Relaxed structures from a DFT study of a free-standing (10-10) film of 4 cation layers cut from wurtzite (P63mc) GaN; bare

They can include metastable forms, forms that only their symmetry keeps from distorting, and reference structures, such as a clean host or a free molecule. Many lattices were held, and may come from another functional. Learned potentials proposed many of the starting structures, and made any amorphous part.

A film (8 Ga and 8 N atoms), relaxed in r2SCAN+rVV10:
16
Lattice="3.1847 0 0 0 5.1883 0 0 0 23.2" pbc="T T F"
N 3.182 1.949 7.023
Ga 3.183 0.153 7.278
Ga 1.59 2.566 7.827
N 1.59 4.516 7.91
Ga 1.591 0.009 9.81
N 1.591 1.951 9.761
Ga 3.183 2.578 10.656
N 3.183 4.536 10.682
N 3.183 1.942 12.518
Ga 3.183 5.172 12.545
Ga 1.591 2.603 13.39
N 1.591 4.545 13.44
N 1.591 1.921 15.29
Ga 1.591 5.159 15.374
Ga 3.184 2.745 15.923
N 3.183 4.542 16.177
